Relaxed structures from a DFT study of one Al atom on free-standing monolayer 1H-MoSe2 with a vacancy of one Mo and three of its Se neighbours (cut from the upper face)

They can include metastable forms and reference structures, such as a clean host or a free molecule. Learned potentials proposed many of the starting structures, and made any amorphous part.

A slab (AlMo26Se51, net moment 1 μB), relaxed in r2SCAN+rVV10:
78
Lattice="14.8664 8.5831 0 -14.8664 8.5831 0 0 0 17" pbc="T T F"
Se -3.191 1.939 6.531
Se 3.288 1.931 6.549
Se 9.828 7.597 6.46
Se -9.896 7.663 6.542
Se 13.215 7.675 6.519
Se -6.627 13.316 6.547
Se -3.318 13.302 6.488
Se 3.33 13.329 6.492
Se -0.005 13.376 6.486
Se -4.915 4.75 6.58
Se 1.649 4.717 6.603
Se -8.236 4.766 6.568
Se -1.586 4.75 6.571
Se 4.958 4.76 6.581
Se -6.575 7.615 6.577
Se -3.267 7.62 6.592
Se 0.023 7.606 6.617
Se 3.298 7.623 6.589
Se 6.591 7.626 6.568
Se -8.248 10.471 6.582
Se -4.932 10.464 6.575
Se -1.617 10.485 6.584
Se 1.656 10.493 6.589
Se 4.971 10.478 6.568
Se 8.289 10.49 6.551
Se -13.491 7.854 7.1
Mo 11.505 8.482 8.031
Mo 1.715 14.298 8.088
Mo -1.732 14.359 8.064
Mo -9.925 5.739 8.197
Mo -6.577 5.709 8.23
Mo -3.26 5.703 8.237
Mo 3.313 5.715 8.243
Mo 6.62 5.715 8.222
Mo -11.489 8.619 8.193
Mo -8.233 8.56 8.239
Mo -4.929 8.567 8.243
Mo 4.957 8.581 8.237
Mo 8.272 8.579 8.201
Mo -9.898 11.433 8.237
Mo -6.589 11.427 8.223
Mo 6.629 11.431 8.218
Mo 9.958 11.395 8.204
Mo -3.282 11.452 8.22
Mo 0.01 11.502 8.217
Mo 3.327 11.459 8.221
Mo -4.947 14.288 8.165
Mo 1.706 2.816 8.266
Mo -1.603 2.886 8.258
Mo 0.025 5.677 8.266
Mo -1.628 8.585 8.257
Mo 1.667 8.59 8.257
Se 0.005 1.372 9.213
Se 9.949 7.576 9.84
Se 11.668 10.313 9.835
Se -3.271 13.415 9.844
Se 3.277 13.409 9.849
Se -0.015 13.582 9.778
Se -4.921 4.716 9.871
Se -1.639 4.713 9.925
Se 1.689 4.692 9.911
Se -8.264 4.77 9.858
Se 4.979 4.762 9.888
Se -9.922 7.611 9.882
Se -6.582 7.607 9.898
Se -3.279 7.614 9.905
Se 0.023 7.616 9.913
Se 3.316 7.627 9.909
Se 6.629 7.63 9.875
Se -11.546 10.431 9.918
Se -8.235 10.478 9.888
Se -4.926 10.492 9.885
Se -1.618 10.531 9.886
Se 1.657 10.542 9.883
Se 4.97 10.501 9.884
Se 8.295 10.481 9.87
Se -6.578 13.344 9.861
Al 12.511 7.65 10.54

A slab (AlMo26Se51, net moment 1 μB), relaxed in r2SCAN+rVV10:
78
Lattice="14.8664 8.5831 0 -14.8664 8.5831 0 0 0 17" pbc="T T F"
Se -3.306 1.931 6.545
Se 3.172 1.938 6.53
Se -9.845 7.596 6.458
Se -13.233 7.675 6.518
Se 9.878 7.663 6.538
Se -8.307 10.489 6.548
Se -3.347 13.329 6.489
Se 3.301 13.302 6.485
Se 6.609 13.315 6.544
Se -0.013 13.377 6.484
Se -1.667 4.717 6.6
Se 4.897 4.749 6.577
Se -4.976 4.76 6.578
Se 1.568 4.75 6.568
Se 8.218 4.766 6.565
Se -6.608 7.626 6.565
Se -3.316 7.623 6.586
Se -0.041 7.606 6.613
Se 3.249 7.62 6.589
Se 6.557 7.615 6.574
Se -4.989 10.478 6.565
Se -1.674 10.494 6.586
Se 1.6 10.485 6.581
Se 4.914 10.463 6.572
Se 8.23 10.471 6.579
Se 13.471 7.853 7.092
Mo -11.522 8.481 8.029
Mo -1.733 14.299 8.085
Mo 1.716 14.358 8.061
Mo -6.637 5.715 8.22
Mo -3.33 5.715 8.24
Mo 3.243 5.703 8.234
Mo 6.559 5.708 8.227
Mo 9.907 5.739 8.193
Mo -8.289 8.579 8.198
Mo -4.974 8.58 8.234
Mo 4.912 8.567 8.24
Mo 8.215 8.56 8.236
Mo 11.472 8.619 8.19
Mo -9.976 11.395 8.202
Mo -6.647 11.431 8.215
Mo 6.571 11.426 8.221
Mo 9.881 11.433 8.235
Mo -3.345 11.459 8.218
Mo -0.028 11.502 8.214
Mo 3.265 11.451 8.218
Mo 4.929 14.287 8.164
Mo -1.723 2.816 8.263
Mo 1.584 2.886 8.255
Mo -0.042 5.677 8.263
Mo -1.684 8.59 8.254
Mo 1.61 8.584 8.254
Se -0.023 1.371 9.21
Se -9.965 7.575 9.838
Se -11.686 10.312 9.832
Se -3.295 13.409 9.846
Se 3.253 13.414 9.842
Se -0.002 13.583 9.775
Se -1.707 4.691 9.908
Se 1.621 4.713 9.922
Se 4.904 4.716 9.869
Se -4.997 4.762 9.886
Se 8.247 4.77 9.855
Se -6.646 7.63 9.872
Se -3.333 7.627 9.906
Se -0.04 7.616 9.909
Se 3.262 7.613 9.902
Se 6.564 7.606 9.895
Se 9.904 7.611 9.879
Se 11.528 10.43 9.915
Se -8.313 10.481 9.867
Se -4.987 10.5 9.881
Se -1.674 10.542 9.879
Se 1.6 10.531 9.883
Se 4.909 10.492 9.883
Se 8.218 10.478 9.885
Se 6.561 13.343 9.858
Al -12.527 7.649 10.542

A slab (AlMo26Se51, net moment 1 μB), relaxed in r2SCAN+rVV10:
78
Lattice="14.8664 8.5831 0 -14.8664 8.5831 0 0 0 17" pbc="T T F"
Se -3.304 1.966 6.843
Se 3.303 1.967 6.843
Se -9.867 7.679 6.831
Se 9.868 7.678 6.831
Se -3.301 13.335 6.803
Se -0.001 13.309 6.753
Se 3.302 13.335 6.803
Se -1.627 4.716 6.924
Se 1.628 4.718 6.924
Se -8.259 4.784 6.885
Se -4.95 4.785 6.906
Se 4.95 4.786 6.906
Se 8.26 4.784 6.885
Se -6.584 7.644 6.902
Se -3.284 7.618 6.92
Se 0 7.602 6.935
Se 3.285 7.619 6.921
Se 6.585 7.644 6.902
Se -8.246 10.512 6.895
Se -4.94 10.487 6.892
Se -1.639 10.477 6.901
Se 1.639 10.477 6.901
Se 4.941 10.487 6.892
Se 8.246 10.512 6.895
Se -13.261 7.768 6.985
Se 13.267 7.774 6.989
Al 0.006 0.932 7.709
Mo -1.632 14.304 8.368
Mo 1.632 14.303 8.367
Mo -9.951 5.764 8.499
Mo 9.952 5.764 8.5
Mo -11.488 8.624 8.452
Mo 8.251 8.593 8.55
Mo 11.489 8.624 8.453
Mo -6.583 11.457 8.544
Mo -3.292 11.472 8.534
Mo 0 11.489 8.531
Mo 3.292 11.472 8.534
Mo 6.584 11.457 8.544
Mo -1.715 2.813 8.573
Mo 1.717 2.815 8.575
Mo -4.966 2.871 8.552
Mo 4.966 2.871 8.552
Mo -6.61 5.738 8.555
Mo -3.291 5.709 8.578
Mo 0 5.678 8.587
Mo 3.292 5.71 8.578
Mo 6.611 5.738 8.555
Mo -8.25 8.593 8.55
Mo -4.94 8.592 8.567
Mo -1.645 8.585 8.578
Mo 1.645 8.585 8.578
Mo 4.94 8.593 8.567
Se 0.001 1.523 10.045
Se -3.223 13.448 10.127
Se 3.224 13.448 10.127
Se 0 13.562 10.105
Se -1.646 4.708 10.245
Se 1.647 4.711 10.247
Se -8.307 4.8 10.178
Se -4.964 4.77 10.219
Se 4.965 4.77 10.219
Se 8.308 4.8 10.179
Se -9.952 7.636 10.177
Se -6.608 7.642 10.217
Se -3.296 7.627 10.233
Se 0 7.613 10.234
Se 3.297 7.628 10.233
Se 6.609 7.642 10.217
Se 9.953 7.636 10.177
Se -11.539 10.42 10.217
Se 11.54 10.419 10.217
Se -8.237 10.508 10.203
Se -4.928 10.521 10.208
Se -1.639 10.535 10.202
Se 1.639 10.535 10.202
Se 4.929 10.521 10.208
Se 8.238 10.508 10.203

A slab (AlMo26Se51, net moment 1 μB), relaxed in r2SCAN+rVV10:
78
Lattice="14.8664 8.5831 0 -14.8664 8.5831 0 0 0 17" pbc="T T F"
Al -0.002 2.597 6.632
Se -3.321 13.315 6.946
Se -0.002 13.326 6.899
Se 3.317 13.315 6.946
Se -3.287 1.921 7.003
Se 3.283 1.921 7.004
Se -4.961 4.758 7.05
Se -1.644 4.766 7.006
Se 1.64 4.766 7.006
Se 4.957 4.758 7.05
Se -9.871 7.644 6.979
Se -6.594 7.625 7.046
Se 6.59 7.625 7.046
Se 9.867 7.644 6.979
Se -4.962 10.475 7.034
Se -1.644 10.48 7.04
Se 1.64 10.48 7.04
Se 4.958 10.475 7.034
Se -6.619 13.343 7.034
Se 6.615 13.343 7.034
Se -3.303 7.627 7.054
Se -0.002 7.625 7.056
Se 3.298 7.627 7.054
Se -8.267 10.488 7.051
Se 8.263 10.488 7.051
Se -13.382 7.808 7.368
Se 13.377 7.808 7.367
Mo -1.663 14.283 8.512
Mo 1.659 14.283 8.512
Mo -11.481 8.567 8.612
Mo 11.476 8.567 8.612
Mo -1.697 2.861 8.718
Mo 1.693 2.861 8.718
Mo -6.607 5.719 8.701
Mo -3.307 5.712 8.704
Mo -0.002 5.697 8.699
Mo 3.303 5.712 8.704
Mo 6.603 5.719 8.701
Mo -8.253 8.566 8.702
Mo -4.952 8.583 8.709
Mo -1.651 8.583 8.709
Mo 1.646 8.583 8.709
Mo 4.948 8.583 8.709
Mo 8.249 8.566 8.702
Mo -9.923 11.434 8.707
Mo -6.602 11.436 8.694
Mo 3.304 11.45 8.676
Mo 6.598 11.436 8.694
Mo 9.919 11.434 8.707
Mo -3.308 11.45 8.676
Mo -0.002 11.491 8.669
Mo -4.931 14.317 8.652
Mo 4.927 14.317 8.652
Se -0.002 1.551 9.928
Se -9.941 7.599 10.342
Se 9.937 7.598 10.341
Se -1.641 10.529 10.338
Se 1.637 10.529 10.338
Se -6.575 13.358 10.331
Se -3.24 13.415 10.279
Se 3.236 13.415 10.279
Se 6.571 13.358 10.331
Se -0.002 13.57 10.259
Se -1.655 4.743 10.368
Se 1.651 4.743 10.368
Se -4.956 4.757 10.362
Se 4.952 4.757 10.362
Se -6.607 7.623 10.366
Se -3.302 7.623 10.367
Se -0.002 7.616 10.361
Se 3.298 7.623 10.367
Se 6.602 7.623 10.365
Se -11.577 10.383 10.362
Se 11.573 10.383 10.362
Se -8.257 10.483 10.354
Se -4.942 10.504 10.356
Se 4.938 10.504 10.356
Se 8.253 10.483 10.354

A slab (AlMo26Se51, net moment 1 μB), relaxed in r2SCAN+rVV10:
78
Lattice="14.8664 8.5831 0 -14.8664 8.5831 0 0 0 17" pbc="T T F"
Al 0.067 15.59 5.997
Se -3.364 13.296 7.545
Se 0.002 13.37 7.526
Se -3.284 1.963 7.613
Se 3.283 1.958 7.622
Se 8.232 4.765 7.648
Se -9.867 7.661 7.604
Se 9.851 7.659 7.59
Se 3.355 13.303 7.556
Se -1.627 4.731 7.68
Se 1.626 4.722 7.688
Se -8.24 4.769 7.655
Se -4.947 4.782 7.669
Se 4.942 4.779 7.672
Se -6.587 7.632 7.667
Se -3.288 7.624 7.681
Se 0 7.593 7.707
Se 3.285 7.621 7.683
Se 6.58 7.632 7.665
Se -8.261 10.494 7.666
Se -4.96 10.468 7.658
Se -1.641 10.474 7.668
Se 1.643 10.473 7.671
Se 4.956 10.47 7.661
Se 8.256 10.498 7.661
Se 13.317 7.778 7.907
Se -13.372 7.808 8.024
Mo -1.77 14.29 9.127
Mo 1.765 14.286 9.15
Mo -11.459 8.619 9.244
Mo 11.463 8.604 9.215
Mo -1.681 2.835 9.338
Mo 1.682 2.825 9.347
Mo -4.951 2.866 9.31
Mo 4.949 2.867 9.318
Mo -9.927 5.741 9.273
Mo -6.599 5.728 9.323
Mo -3.292 5.716 9.333
Mo 3.29 5.715 9.336
Mo 6.598 5.729 9.321
Mo 9.921 5.74 9.26
Mo -8.247 8.575 9.321
Mo -4.945 8.58 9.334
Mo -1.649 8.583 9.343
Mo 1.648 8.582 9.345
Mo 4.942 8.579 9.335
Mo 8.245 8.577 9.313
Mo -6.603 11.442 9.311
Mo 6.601 11.442 9.312
Mo -3.311 11.456 9.298
Mo 0 11.491 9.291
Mo 3.31 11.456 9.304
Mo -0.002 5.664 9.356
Se -0.01 1.343 10.226
Se -0.01 13.592 10.814
Se 8.284 4.784 10.947
Se 9.939 7.613 10.944
Se -3.279 13.42 10.922
Se 3.278 13.412 10.936
Se -1.669 4.686 11.002
Se 1.663 4.686 11.003
Se -8.283 4.781 10.951
Se -4.955 4.76 10.98
Se 4.957 4.765 10.983
Se -9.933 7.613 10.961
Se -6.604 7.63 10.989
Se -3.296 7.626 11
Se -0.002 7.608 11
Se 3.294 7.626 11.002
Se 6.607 7.631 10.986
Se -11.564 10.42 10.986
Se 11.567 10.405 10.966
Se -8.256 10.496 10.972
Se -4.943 10.507 10.975
Se -1.636 10.541 10.961
Se 1.633 10.54 10.963
Se 4.944 10.503 10.977
Se 8.259 10.495 10.968

A slab (AlMo26Se51, net moment 1 μB), relaxed in r2SCAN+rVV10:
78
Lattice="14.8664 8.5831 0 -14.8664 8.5831 0 0 0 17" pbc="T T F"
Se 13.172 7.66 6.742
Se 9.889 7.678 6.82
Se -3.317 13.325 6.796
Se 0.002 13.317 6.791
Se 3.304 13.333 6.833
Se -3.275 1.97 6.852
Se 3.256 1.966 6.881
Se -1.613 4.72 6.917
Se 1.594 4.705 6.922
Se -8.261 4.784 6.905
Se -4.947 4.79 6.912
Se 4.944 4.778 6.901
Se 8.251 4.776 6.883
Se -6.592 7.64 6.917
Se -3.282 7.616 6.937
Se 3.282 7.609 6.931
Se 6.593 7.642 6.901
Se -9.888 7.676 6.858
Se -8.259 10.499 6.904
Se -4.945 10.479 6.903
Se -1.635 10.477 6.916
Se 1.644 10.475 6.925
Se 4.945 10.482 6.908
Se 8.256 10.512 6.893
Se 0 7.595 6.956
Se -13.313 7.777 7.079
Al -0.273 0.609 7.928
Mo 11.55 8.608 8.429
Mo -1.669 14.309 8.372
Mo 1.66 14.302 8.413
Mo -4.951 2.872 8.547
Mo -9.951 5.759 8.528
Mo 9.948 5.76 8.488
Mo -11.499 8.626 8.487
Mo 8.27 8.592 8.54
Mo -6.595 11.453 8.548
Mo -3.296 11.473 8.54
Mo -1.623 2.815 8.551
Mo 1.602 2.798 8.567
Mo 4.951 2.875 8.554
Mo -6.605 5.734 8.569
Mo -3.282 5.696 8.586
Mo -0.007 5.66 8.606
Mo 3.28 5.685 8.574
Mo 6.607 5.734 8.552
Mo -8.259 8.586 8.567
Mo -4.943 8.587 8.58
Mo -1.645 8.582 8.595
Mo 1.648 8.576 8.594
Mo 4.948 8.579 8.573
Mo 6.597 11.449 8.554
Mo 0.002 11.486 8.55
Mo 3.301 11.464 8.56
Se 0.02 1.485 10.13
Se -3.241 13.452 10.138
Se -0.015 13.565 10.115
Se 1.644 4.658 10.241
Se -8.297 4.789 10.194
Se -4.955 4.757 10.225
Se 4.962 4.767 10.218
Se 8.304 4.803 10.175
Se -9.955 7.636 10.206
Se -6.609 7.639 10.231
Se -3.296 7.617 10.244
Se 3.302 7.605 10.236
Se 6.628 7.636 10.214
Se 9.995 7.644 10.153
Se -11.579 10.444 10.204
Se 11.592 10.421 10.173
Se -8.253 10.51 10.21
Se -4.935 10.522 10.213
Se -1.645 10.537 10.216
Se 1.641 10.527 10.222
Se 4.945 10.503 10.22
Se 8.263 10.497 10.203
Se 3.24 13.43 10.169
Se -1.644 4.668 10.258
Se 0.001 7.605 10.25

A slab (AlMo26Se51, net moment 1 μB), relaxed in r2SCAN+rVV10:
78
Lattice="14.8664 8.5831 0 -14.8664 8.5831 0 0 0 17" pbc="T T F"
Se 13.136 7.685 6.709
Se -3.275 1.935 6.926
Se 3.306 1.959 6.93
Se 8.25 4.769 6.941
Se -9.893 7.67 6.918
Se 9.881 7.659 6.889
Se -13.231 7.787 6.916
Se -3.308 13.335 6.862
Se -0.007 13.337 6.871
Se 3.279 13.372 6.895
Se -1.62 4.704 6.968
Se 1.631 4.721 6.966
Se -8.266 4.783 6.966
Se -4.955 4.773 6.971
Se 4.961 4.784 6.963
Se -6.598 7.636 6.976
Se -3.289 7.613 6.983
Se 0.003 7.592 7.002
Se 3.295 7.63 6.98
Se 6.598 7.649 6.967
Se -8.248 10.495 6.963
Se -4.942 10.48 6.961
Se -1.64 10.475 6.967
Se 1.642 10.487 6.973
Se 4.94 10.502 6.969
Se 8.255 10.504 6.96
Mo 11.557 8.543 8.494
Mo -11.518 8.611 8.541
Mo -1.684 14.359 8.456
Mo 1.625 14.363 8.489
Al -0.186 16.563 8.501
Mo -1.65 2.804 8.624
Mo 1.699 2.826 8.625
Mo 4.972 2.873 8.616
Mo -6.608 5.73 8.628
Mo -3.285 5.692 8.626
Mo 0.004 5.651 8.641
Mo 3.296 5.71 8.623
Mo 6.615 5.737 8.615
Mo 9.941 5.742 8.551
Mo -9.957 5.761 8.585
Mo -8.264 8.586 8.627
Mo -4.945 8.582 8.634
Mo -1.648 8.576 8.641
Mo 1.651 8.582 8.642
Mo 4.949 8.595 8.632
Mo 8.274 8.59 8.61
Mo -6.591 11.449 8.61
Mo 9.916 11.437 8.61
Mo -3.289 11.469 8.597
Mo -0.007 11.478 8.605
Mo 3.284 11.486 8.61
Mo 6.598 11.453 8.618
Se 0.039 1.418 9.836
Se 8.303 4.793 10.242
Se 9.993 7.612 10.227
Se 11.59 10.366 10.231
Se -3.243 13.453 10.208
Se -0.033 13.529 10.188
Se 3.213 13.46 10.226
Se -4.953 4.75 10.278
Se -1.657 4.658 10.285
Se 1.672 4.679 10.288
Se -8.301 4.792 10.257
Se 4.969 4.775 10.275
Se -9.966 7.63 10.261
Se -6.61 7.636 10.288
Se -3.296 7.61 10.291
Se 0.002 7.595 10.291
Se 3.303 7.623 10.291
Se 6.626 7.643 10.277
Se -11.543 10.427 10.27
Se -8.243 10.506 10.276
Se -4.93 10.517 10.271
Se -1.645 10.524 10.272
Se 1.638 10.531 10.275
Se 4.933 10.524 10.276
Se 8.264 10.497 10.274
